Relaxed crystal structures

HoRuSi2 (P21/m), relaxed in r2SCAN:
{"group": "P2_1/m", "cell": {"a": 4.4, "b": 3.982, "c": 8.128, "beta": 101.68}, "sites": [["Ho", "2e", 0.0818, 0.25, 0.2013], ["Ru", "2e", 0.3841, 0.25, 0.6154], ["Si", "2e", 0.4685, 0.25, 0.91], ["Si", "2e", 0.8367, 0.25, 0.5102]]}

YSnGe (Cmcm), relaxed in r2SCAN:
{"group": "Cmcm", "cell": {"a": 4.247, "b": 16.731, "c": 4.035}, "sites": [["Y", "4c", 0, 0.096, 0.25], ["Sn", "4c", 0, 0.744, 0.25], ["Ge", "4c", 0, 0.4501, 0.25]]}

Er2Os (Pnma), relaxed in r2SCAN:
{"group": "Pnma", "cell": {"a": 7.342, "b": 4.271, "c": 8.758}, "sites": [["Er", "4c", 0.0209, 0.25, 0.1657], ["Er", "4c", 0.1478, 0.25, 0.5671], ["Os", "4c", 0.2531, 0.25, 0.881]]}

ScRuSn (I4/mmm), relaxed in r2SCAN:
{"group": "I4/mmm", "cell": {"a": 4.325, "c": 13.078}, "sites": [["Sc", "4e", 0, 0, 0.1293], ["Ru", "4c", 0, 0.5, 0], ["Sn", "4e", 0, 0, 0.371]]}

ScRuSn (P-62m), relaxed in r2SCAN:
{"group": "P-62m", "cell": {"a": 7.588, "c": 3.35}, "sites": [["Sc", "3g", 0.6118, 0, 0.5], ["Sn", "3f", 0.2811, 0, 0], ["Ru", "2c", "1/3", "2/3", 0], ["Ru", "1b", 0, 0, 0.5]]}

TbLu (P-6m2), relaxed in r2SCAN:
{"group": "P-6m2", "cell": {"a": 3.558, "c": 5.714}, "sites": [["Tb", "1a", 0, 0, 0], ["Lu", "1d", "1/3", "2/3", 0.5]]}
